Relaxed structures: I4/mmm In(110) on Pbca HfO2(010)

5 cells of In(110) on 2 of HfO2(010), with [1-1-3] along [10-1]; the film is strained by −1.0% and −3.9% in the plane and +5.4% along its normal. The learned potential PET-MAD placed the film on the substrate, for up to three pairs of terminations. DFT then relaxed up to 6 Å on each side of the interface, with the rest of the substrate held and the rest of the film rigid, and the same atoms of each slab alone.

The interface (Hf32In25O64), relaxed in r2SCAN+rVV10:
121
Lattice="5.037 5.2138 0 -5.037 5.2138 0 0 0 44.8" pbc="T T F"
O -2.98 3.417 6.863
O 2.057 3.417 6.863
O -0.464 4.408 6.866
O -0.464 9.621 6.866
Hf -1.346 2.945 7.871
Hf -3.865 4.876 7.87
Hf 1.172 4.876 7.87
Hf -1.346 8.159 7.871
O -0.033 1.41 8.679
O -2.551 6.411 8.679
O 2.486 6.411 8.679
O -0.033 6.624 8.679
O -2.48 3.921 9.291
O 0.038 3.901 9.292
O 2.557 3.921 9.291
O 0.038 9.114 9.292
Hf 1.271 2.375 10.127
Hf -1.247 5.445 10.127
Hf 3.79 5.445 10.127
Hf 1.271 7.589 10.127
O 0.634 0.657 11.07
O -1.885 1.951 11.071
O 0.634 5.871 11.07
O -1.885 7.165 11.071
O 0.655 3.249 11.885
O -1.864 4.573 11.885
O 3.173 4.573 11.885
O 0.655 8.463 11.885
Hf -1.23 2.79 12.826
Hf -3.749 5.031 12.826
Hf 1.288 5.031 12.826
Hf -1.23 8.004 12.826
O -0.012 1.242 13.74
O -0.012 6.456 13.74
O -2.531 6.579 13.74
O 2.506 6.579 13.74
O -2.506 3.849 14.209
O 2.531 3.849 14.209
O 0.012 3.972 14.209
O 0.012 9.185 14.209
Hf 1.23 2.424 15.123
Hf -1.288 5.397 15.123
Hf 3.749 5.397 15.123
Hf 1.23 7.638 15.123
O -0.662 1.962 16.057
O -3.181 5.859 16.057
O 1.856 5.859 16.057
O -0.662 7.176 16.057
O 1.856 3.252 16.876
O -0.662 4.569 16.876
O 4.375 4.569 16.876
O 1.856 8.466 16.876
Hf -1.288 2.79 17.81
Hf -3.807 5.031 17.81
Hf 1.23 5.031 17.81
Hf -1.288 8.004 17.81
O 0.012 1.365 18.724
O -2.506 6.456 18.724
O 2.531 6.456 18.724
O 0.012 6.579 18.724
O -0.012 3.849 19.193
O -2.531 3.972 19.193
O 2.506 3.972 19.193
O -0.012 9.063 19.193
Hf 1.288 2.424 20.107
Hf -1.23 5.397 20.107
Hf 3.807 5.397 20.107
Hf 1.288 7.638 20.107
O -1.864 1.959 21.048
O -4.378 5.858 21.047
O 0.655 5.862 21.047
O -1.865 7.171 21.055
O 0.648 3.256 21.854
O -1.873 4.561 21.855
O 3.167 4.557 21.855
O 0.643 8.471 21.866
Hf -1.23 2.811 22.8
Hf -3.747 5.009 22.804
Hf 1.287 5.002 22.794
Hf -1.235 8.024 22.801
O 0.031 1.279 23.675
O -2.482 6.528 23.7
O 0.037 6.499 23.684
O 2.55 6.528 23.68
O -2.527 3.816 24.205
O 2.517 3.827 24.204
O -0.008 4.001 24.196
O 0 9.203 24.245
Hf 1.23 2.361 25.095
Hf -1.294 5.467 25.12
Hf 3.754 5.476 25.099
Hf 1.224 7.542 25.058
O -0.431 1.76 26.092
O -2.943 6.099 26.142
O 2.109 6.098 26.122
O -0.381 6.934 26.131
In 1.536 4.373 27.537
In -1.26 3.247 27.584
In -3.064 5.585 28.336
In -0.706 9.556 28.284
In -0.214 6.661 28.54
In -0.3 1.847 30.02
In 2.152 5.609 30.392
In -2.428 7.768 30.798
In 1.018 8.646 30.829
In -1.013 4.72 30.924
In -1.963 2.522 33.385
In 1.059 3.565 33.385
In 4.082 4.608 33.385
In -2.97 5.651 33.385
In 0.052 6.693 33.385
In 0.053 1.472 35.803
In -0.955 4.601 35.803
In 2.067 5.643 35.803
In -1.962 7.729 35.803
In 1.06 8.772 35.803
In -1.962 2.521 38.232
In 1.06 3.563 38.232
In 4.083 4.606 38.232
In -2.969 5.649 38.232
In 0.053 6.691 38.232

The strained slab of I4/mmm In(110) alone (In25), relaxed in r2SCAN+rVV10:
25
Lattice="5.037 5.2138 0 -5.037 5.2138 0 0 0 23.04" pbc="T T F"
In -1.995 2.444 6.416
In 1.027 3.487 6.416
In 4.05 4.529 6.416
In -3.002 5.572 6.416
In 0.02 6.615 6.416
In 0.021 1.4 8.921
In -0.987 4.528 8.921
In 2.035 5.571 8.921
In -1.994 7.657 8.921
In 1.028 8.699 8.921
In -1.995 2.447 11.519
In 1.027 3.49 11.519
In 4.05 4.532 11.519
In -3.002 5.575 11.519
In 0.02 6.618 11.519
In 0.021 1.397 13.937
In -0.987 4.525 13.937
In 2.036 5.568 13.937
In -1.994 7.654 13.937
In 1.028 8.696 13.937
In -1.994 2.445 16.366
In 1.029 3.488 16.366
In 4.051 4.531 16.366
In -3.001 5.574 16.366
In 0.021 6.616 16.366
